Relaxed structures from a DFT study of the aqueous cleavage of the Si-Si bond of SiHF-Si on an edge of a ten-atom cage cut from silicon and capped with H, as on a (100) face (a cluster model of silicon) by water; 3 further explicit waters

They can include metastable forms and fragments. Learned potentials proposed many of the starting structures.

The reactants' complex (1 F, 23 H, 4 O and 10 Si atoms, singlet), relaxed in B3LYP-D4 in a continuum of water:
38
pbc="F F F"
F 1.989 1.647 1.796
Si 1.217 0.4 1.015
Si 1.392 0.949 -1.26
Si 0.853 3.235 -1.362
Si -1.327 3.569 -0.549
Si -2.826 2.358 -1.892
Si -2.307 0.069 -1.794
Si -0.128 -0.199 -2.624
Si -2.544 -0.607 0.441
Si -0.998 0.533 1.784
Si -1.522 2.823 1.671
O 0.38 -2.265 -0.048
O 3.231 -3.487 2.082
O 0.516 -3.294 2.475
O 2.999 -2.806 -0.585
H 1.982 -0.785 1.457
H 2.792 0.736 -1.732
H 0.926 3.717 -2.77
H 1.822 4.031 -0.559
H -1.662 5.022 -0.614
H -4.221 2.582 -1.419
H -2.739 2.838 -3.3
H -3.264 -0.691 -2.65
H -0.081 0.42 -3.979
H 0.233 -1.632 -2.778
H -3.908 -0.205 0.889
H -2.445 -2.081 0.595
H -1.077 0.063 3.198
H -0.611 3.605 2.552
H -2.917 3.053 2.141
H -0.256 -2.759 -0.586
H 0.318 -2.658 0.858
H 3.597 -4.382 2.146
H 3.248 -3.267 1.117
H 1.501 -3.386 2.44
H 0.349 -2.602 3.133
H 2.042 -2.571 -0.491
H 3.444 -1.971 -0.798

The products' complex (1 F, 23 H, 4 O and 10 Si atoms, singlet), relaxed in B3LYP-D4 in a continuum of water:
38
pbc="F F F"
F 2.894 -2.596 -0.194
Si 2.094 -1.359 0.524
Si 2.834 0.616 -0.491
Si 2.811 2.441 0.986
Si 0.615 3.044 1.538
Si -0.49 3.676 -0.433
Si -0.686 1.813 -1.846
Si 1.448 0.97 -2.354
Si -2.214 0.312 -0.87
Si -2.383 0.549 1.465
Si -0.433 1.21 2.588
O -1.043 -3.143 1.533
O -1.935 -4.39 -0.714
O 0.505 -1.521 0.181
O -0.094 -2.949 -2.171
H 2.36 -1.546 1.97
H 4.234 0.387 -0.953
H 3.574 2.087 2.215
H 3.506 3.583 0.328
H 0.646 4.193 2.487
H -1.847 4.202 -0.111
H 0.277 4.764 -1.103
H -1.275 2.26 -3.144
H 2.106 1.972 -3.24
H 1.327 -0.297 -3.125
H -3.553 0.682 -1.417
H -1.959 -1.094 -1.263
H -3.386 1.624 1.713
H 0.532 0.086 2.694
H -0.799 1.604 3.978
H -2.921 -0.704 2.067
H -1.444 -3.654 0.782
H -1.298 -3.942 -1.325
H -0.092 -2.104 0.747
H -1.721 -5.334 -0.769
H -1.788 -2.713 1.98
H -0.527 -2.38 -2.825
H 0.127 -2.348 -1.426

An intermediate (1 F, 23 H, 4 O and 10 Si atoms, singlet), relaxed in B3LYP-D4 in a continuum of water:
38
pbc="F F F"
F -1.286 1.586 0.252
Si 0.054 1.224 -0.939
Si -1.491 -0.062 -2.181
Si -0.313 -1.751 -3.31
Si 0.831 -3.096 -1.763
Si -0.737 -4.067 -0.309
Si -1.923 -2.391 0.833
Si -3.053 -1.092 -0.768
Si -0.382 -1.148 2.099
Si 1.153 -0.125 0.652
Si 2.323 -1.814 -0.48
O 0.566 4.205 1.238
O 0.25 2.953 -0.957
O -1.225 2.909 2.527
O 2.899 3.508 2.118
H 1.169 1.088 -2.003
H -2.22 0.755 -3.202
H -1.235 -2.621 -4.098
H 0.661 -1.166 -4.276
H 1.575 -4.177 -2.477
H -1.683 -4.921 -1.083
H -0.037 -4.952 0.666
H -2.912 -3.045 1.744
H -3.971 -2.004 -1.514
H -3.912 -0.083 -0.087
H 0.286 -2.083 3.052
H -1.098 -0.134 2.924
H 2.145 0.654 1.462
H 3.025 -2.721 0.475
H 3.368 -1.226 -1.367
H -0.115 3.754 1.861
H 1.495 3.952 1.574
H 0.937 3.223 -1.586
H 0.44 3.734 0.324
H -0.888 2.35 3.245
H -1.339 2.301 1.755
H 3.009 2.555 1.956
H 3.634 3.93 1.644

An intermediate (1 F, 23 H, 4 O and 10 Si atoms, singlet), relaxed in B3LYP-D4 in a continuum of water:
38
pbc="F F F"
F -3.352 0.895 -2.629
Si -2.664 1.21 -1.178
Si -0.595 2.242 -1.555
Si 0.465 2.624 0.515
Si 2.262 1.2 1.014
Si 3.645 1.152 -0.881
Si 2.545 -0.028 -2.584
Si 0.642 1.175 -3.256
Si 1.866 -2.139 -1.813
Si 0.181 -1.792 -0.216
Si 1.532 -0.972 1.525
O -1.663 0.497 3.525
O -2.204 -3.327 2.124
O -2.565 -0.213 -0.359
O -3.182 -0.948 2.043
H -3.654 2.05 -0.465
H -0.975 3.585 -2.09
H 0.961 4.03 0.492
H -0.579 2.559 1.579
H 3.005 1.828 2.149
H 4.931 0.47 -0.554
H 3.981 2.536 -1.324
H 3.441 -0.115 -3.778
H -0.284 0.28 -4.008
H 1.055 2.254 -4.201
H 1.358 -2.872 -3.015
H 3.094 -2.885 -1.389
H 0.004 -3.219 0.298
H 0.771 -0.856 2.813
H 2.757 -1.75 1.896
H -2.587 -0.368 2.647
H -0.759 0.144 3.435
H -1.474 -3.379 1.477
H -2.815 -1.907 2.079
H -2.838 -4.007 1.843
H -1.669 -0.73 -0.418
H -3.027 -0.621 1.095
H -1.61 1.398 3.163

An intermediate (1 F, 23 H, 4 O and 10 Si atoms, singlet), relaxed in B3LYP-D4 in a continuum of water:
38
pbc="F F F"
F -2.977 1.04 0.717
Si -1.716 0.217 -0.065
Si -0.858 -0.962 1.777
Si 1.401 -1.534 1.522
Si 2.65 0.38 0.991
Si 2.47 1.865 2.803
Si 0.223 2.473 3.118
Si -1.009 0.526 3.589
Si -0.536 3.541 1.167
Si -0.384 2.061 -0.652
Si 1.878 1.505 -0.918
O -0.083 -1.024 -1.294
O -1.041 -3.583 -1.467
O -0.561 -0.511 -3.94
O -1.705 -3.057 -4.135
H -2.537 -0.472 -1.083
H -1.673 -2.179 2.067
H 1.6 -2.617 0.523
H 1.907 -2.048 2.828
H 4.086 0.01 0.811
H 3.29 3.084 2.546
H 2.996 1.223 4.041
H 0.125 3.415 4.272
H -2.428 0.876 3.872
H -0.449 -0.096 4.823
H -1.937 4.011 1.354
H 0.31 4.746 0.931
H -0.902 2.732 -1.881
H 2.663 2.769 -1.038
H 2.125 0.723 -2.157
H -0.173 -0.776 -2.246
H -1.29 -3.518 -2.417
H -0.359 -1.973 -1.28
H -0.379 -4.289 -1.426
H 0.222 -0.462 -4.508
H -0.961 -1.39 -4.128
H -1.326 -3.651 -4.802
H -2.659 -3.056 -4.317

A reactant or product on its own (1 F, 17 H, 1 O and 10 Si atoms, singlet), relaxed in B3LYP-D4 in a continuum of water:
29
pbc="F F F"
O -1.648 -0.541 3.498
Si -0.826 -1.912 3.114
F -1.777 -2.834 2.155
Si 1.079 -1.28 1.902
Si 0.959 -2.274 -0.221
Si -0.765 -1.352 -1.54
Si 0.24 -0.255 -3.357
Si 1.626 1.456 -2.542
Si 0.333 3.007 -1.345
Si -0.655 1.907 0.479
Si -2.052 0.222 -0.368
Si 1.1 1.064 1.809
H -2.405 -0.577 4.104
H -0.605 -2.75 4.317
H 2.267 -1.79 2.646
H 2.26 -2.087 -0.92
H 0.738 -3.737 -0.055
H -1.643 -2.454 -2.029
H 1.03 -1.228 -4.162
H -0.801 0.339 -4.241
H 2.365 2.117 -3.653
H 2.626 0.855 -1.616
H -0.711 3.573 -2.244
H 1.183 4.13 -0.86
H -1.46 2.869 1.286
H -2.823 -0.432 0.722
H -3.028 0.84 -1.309
H 0.995 1.605 3.192
H 2.399 1.519 1.241
